Relaxed structures: GaP/In0.125Al0.625Ga0.25P on GaP(110)

Each layer is strained to the substrate's lattice, and an alloy is one quasirandom cell.

Bulk In0.125Al0.625Ga0.25P, strained in its (110) plane (10 Al, 4 Ga, 2 In and 16 P atoms), relaxed in r2SCAN+rVV10:
32
Lattice="7.6863 0 0 0 10.87 0 0 0 7.8607" pbc="T T T"
P 5.674 9.503 0.878
In 0.022 0.046 0.97
Al 3.822 0.027 0.967
P 1.921 4.04 0.973
P 5.764 4.062 0.983
Al 0.011 5.418 0.967
Al 3.83 5.416 0.963
P 2.015 9.413 0.987
P 3.845 1.347 2.95
P 0.092 6.698 2.95
Al 1.94 2.744 2.967
Al 5.748 2.748 2.966
P 3.746 6.677 2.952
Al 1.933 8.136 2.967
In 5.753 8.146 2.963
P 0 1.435 3.05
Ga 0.017 0.034 4.932
Ga 3.826 0.031 4.932
P 1.939 4.068 4.925
P 5.754 4.09 4.913
Ga 0.016 5.419 4.929
Al 3.835 5.429 4.925
P 1.92 9.504 4.915
P 5.766 9.585 5.006
P 0.008 1.463 6.78
P 3.83 1.374 6.88
Al 1.938 2.752 6.862
Al 5.745 2.753 6.861
P 0 6.782 6.875
P 3.841 6.763 6.864
Al 1.933 8.141 6.863
Ga 5.752 8.136 6.854

A superlattice of the two layers (20 Al, 40 Ga, 4 In and 64 P atoms), relaxed in r2SCAN:
128
Lattice="7.6863 0 0 0 10.87 0 0 0 31.0939" pbc="T T T"
Ga 3.845 0.003 0.934
P 1.923 4.098 0.941
P 5.764 4.086 0.927
Ga 3.848 5.455 0.935
Ga 7.683 5.453 0.926
P 1.921 9.513 0.929
Ga 0 0.002 0.958
P 5.767 9.513 0.958
P 0.001 1.372 2.867
P 3.843 1.368 2.856
Ga 1.923 2.732 2.862
Ga 5.764 2.731 2.858
P 3.844 6.803 2.863
P 7.685 6.803 2.858
Ga 1.922 8.161 2.86
Ga 5.764 8.161 2.876
Ga 0.001 0.012 4.785
Ga 3.842 0.012 4.784
P 1.922 4.085 4.787
P 5.764 4.085 4.784
Ga 0 5.444 4.782
Ga 3.842 5.444 4.783
P 1.921 9.52 4.785
P 5.765 9.523 4.791
P 0 1.371 6.702
P 3.841 1.368 6.711
Ga 1.921 2.729 6.709
Ga 5.763 2.728 6.71
P 3.842 6.801 6.707
P 7.685 6.8 6.71
Ga 1.921 8.16 6.711
Ga 5.763 8.16 6.708
Ga -0.001 0.009 8.616
Ga 3.84 0.01 8.636
P 1.921 4.084 8.633
P 5.762 4.083 8.637
Ga 3.841 5.445 8.632
Ga 7.685 5.444 8.639
P 1.919 9.52 8.636
P 5.764 9.524 8.624
P 7.685 1.36 10.535
P 3.842 6.815 10.546
Ga 5.764 8.167 10.543
P 3.84 1.36 10.568
Ga 1.919 2.723 10.555
Ga 5.763 2.721 10.561
P 7.683 6.804 10.564
Ga 1.917 8.166 10.566
Ga 3.841 0.001 12.496
Ga 7.683 0.001 12.452
P 1.926 4.105 12.46
P 5.755 4.095 12.476
Ga 7.682 5.449 12.493
Ga 3.842 5.45 12.458
P 1.919 9.508 12.507
P 5.762 9.509 12.471
P 0.002 1.45 14.291
P 3.832 1.367 14.421
Ga 5.744 2.748 14.406
Ga 1.936 2.751 14.375
P 3.841 6.748 14.415
P 7.684 6.779 14.445
Ga 1.935 8.124 14.423
Ga 5.748 8.123 14.373
P 5.671 9.505 16.249
In 0.025 0.042 16.353
Al 3.821 0.024 16.367
P 1.918 4.021 16.361
P 5.764 4.052 16.386
Al 0.014 5.4 16.375
Al 3.827 5.395 16.362
P 2.016 9.411 16.394
P 3.844 1.338 18.348
P 0.093 6.689 18.347
P 3.747 6.665 18.345
In 5.753 8.14 18.337
P 7.685 1.423 18.442
Al 1.939 2.731 18.358
Al 5.747 2.735 18.362
Al 1.934 8.124 18.363
Ga 0.016 0.021 20.326
Ga 3.827 0.019 20.324
P 1.939 4.057 20.313
P 5.754 4.08 20.306
Ga 0.016 5.409 20.323
Al 3.835 5.418 20.318
P 1.921 9.493 20.307
P 5.766 9.571 20.39
P 0.008 1.448 22.179
Al 5.747 2.741 22.25
Ga 5.752 8.128 22.243
P 3.831 1.364 22.267
Al 1.938 2.74 22.25
P 0.001 6.775 22.263
P 3.841 6.753 22.256
Al 1.934 8.131 22.25
P 5.675 9.491 24.134
In 0.023 0.037 24.24
Al 3.825 0.016 24.211
P 1.921 4.031 24.22
P 5.766 4.053 24.226
Al 0.012 5.408 24.208
Al 3.831 5.404 24.213
P 2.018 9.404 24.23
P 3.847 1.346 26.183
Al 1.942 2.741 26.216
Al 5.749 2.745 26.208
P 0.095 6.688 26.185
P 3.747 6.655 26.208
Al 1.938 8.121 26.203
In 5.752 8.133 26.223
P 0.001 1.436 26.322
P 1.922 9.507 28.131
Ga 0.02 0.034 28.209
Ga 3.827 0.032 28.159
P 1.935 4.044 28.187
P 5.762 4.074 28.16
Ga 0.019 5.409 28.16
Al 3.835 5.415 28.19
P 5.767 9.59 28.258
P 0.007 1.369 30.141
P 3.839 1.368 30.102
Al 1.922 2.72 30.126
Al 5.767 2.72 30.095
P 0.004 6.799 30.076
P 3.846 6.81 30.093
Al 1.923 8.169 30.082
Ga 5.77 8.167 30.124
